Relaxed structures: In(101) on Al-ended Ti2AlN(0001) (211 MAX structure)

The metal film is strained to fit the substrate, and the learned potential PET-MAD placed it. DFT then relaxed the substrate's upper half and the film's two nearest planes, with the rest of the film rigid.

The strained film alone (28 In atoms), relaxed in r2SCAN+rVV10:
28
Lattice="8.9128 0 0 4.4564 7.7187 0 0 0 32.7486" pbc="T T F"
In 7.338 0.913 19.378
In 1.619 1.996 19.396
In 4.794 3.13 19.403
In 7.991 4.21 19.43
In 11.131 5.32 19.384
In 5.406 6.403 19.433
In 8.604 7.55 19.429
In 2.243 0.15 22.014
In 5.418 1.222 22.033
In 8.607 2.344 22.031
In 6.048 4.53 22.02
In 9.261 5.635 22.014
In 12.442 6.745 22.026
In 2.878 3.439 22.052
In 0.321 0.496 24.539
In 3.504 1.599 24.539
In 6.687 2.701 24.539
In 9.87 3.804 24.539
In 4.14 4.907 24.539
In 7.323 6.009 24.539
In 10.507 7.112 24.539
In 7.262 1.042 27.238
In 1.532 2.145 27.238
In 4.715 3.248 27.238
In 7.898 4.35 27.238
In 11.081 5.453 27.238
In 5.352 6.555 27.238
In 8.535 7.658 27.238

The substrate's slab alone (18 Al, 18 N and 36 Ti atoms), relaxed in r2SCAN+rVV10:
72
Lattice="8.9128 0 0 4.4564 7.7187 0 0 0 32.7486" pbc="T T F"
Ti 2.969 1.717 5.5
Ti 5.94 1.717 5.5
Ti 8.911 1.717 5.5
Ti 4.454 4.29 5.5
Ti 7.425 4.29 5.5
Ti 10.396 4.29 5.5
Ti 5.94 6.863 5.5
Ti 8.911 6.863 5.5
Ti 11.882 6.863 5.5
N 2.969 0.002 6.629
N 5.94 0.002 6.629
N 8.911 0.002 6.629
N 4.454 2.575 6.629
N 7.425 2.575 6.629
N 10.396 2.575 6.629
N 5.94 5.148 6.629
N 8.911 5.148 6.629
N 11.882 5.148 6.629
Ti 1.484 0.859 7.791
Ti 4.455 0.859 7.791
Ti 7.425 0.859 7.791
Ti 2.969 3.432 7.791
Ti 5.94 3.432 7.791
Ti 8.911 3.432 7.791
Ti 4.454 6.005 7.791
Ti 7.425 6.005 7.791
Ti 10.396 6.005 7.791
Al 2.971 1.715 10.035
Al 5.942 1.715 10.035
Al 8.913 1.715 10.035
Al 4.456 4.288 10.035
Al 7.427 4.288 10.035
Al 10.398 4.288 10.035
Al 5.942 6.861 10.035
Al 8.913 6.861 10.035
Al 11.884 6.861 10.035
Ti 1.486 0.858 12.27
Ti 4.456 0.858 12.27
Ti 7.427 0.858 12.27
Ti 2.971 3.43 12.27
Ti 5.942 3.43 12.27
Ti 8.913 3.43 12.27
Ti 4.456 6.003 12.27
Ti 7.427 6.003 12.27
Ti 10.398 6.003 12.27
N 0 0 13.432
N 2.971 0 13.432
N 5.942 0 13.432
N 1.486 2.573 13.432
N 4.457 2.573 13.432
N 7.427 2.573 13.432
N 2.971 5.146 13.432
N 5.942 5.146 13.432
N 8.913 5.146 13.432
Ti 2.971 1.715 14.613
Ti 5.942 1.715 14.613
Ti 8.913 1.715 14.613
Ti 4.456 4.288 14.613
Ti 7.427 4.288 14.613
Ti 10.398 4.288 14.613
Ti 5.942 6.861 14.613
Ti 8.913 6.861 14.613
Ti 11.884 6.861 14.613
Al 1.486 0.858 16.838
Al 4.456 0.858 16.838
Al 7.427 0.858 16.838
Al 2.971 3.431 16.838
Al 5.942 3.431 16.838
Al 8.913 3.431 16.838
Al 4.457 6.003 16.838
Al 7.427 6.003 16.838
Al 10.398 6.003 16.838

The strained film alone (28 In atoms), relaxed in r2SCAN+rVV10:
28
Lattice="8.9128 0 0 4.4564 7.7187 0 0 0 32.7486" pbc="T T F"
In 7.278 0.964 19.404
In 1.549 2.067 19.404
In 4.732 3.169 19.404
In 7.915 4.272 19.404
In 11.098 5.375 19.403
In 5.368 6.477 19.404
In 8.552 7.58 19.404
In 2.185 0.24 22.019
In 5.368 1.343 22.019
In 8.551 2.446 22.019
In 2.821 3.548 22.019
In 6.005 4.651 22.019
In 9.188 5.754 22.019
In 12.371 6.856 22.019
In 9.166 0.663 24.528
In 3.436 1.766 24.528
In 6.62 2.869 24.528
In 9.803 3.971 24.528
In 4.073 5.074 24.528
In 7.256 6.177 24.528
In 10.439 7.279 24.528
In 4.011 0.107 27.227
In 7.194 1.209 27.227
In 1.465 2.312 27.227
In 4.648 3.415 27.227
In 7.831 4.517 27.227
In 11.014 5.62 27.227
In 5.284 6.723 27.227
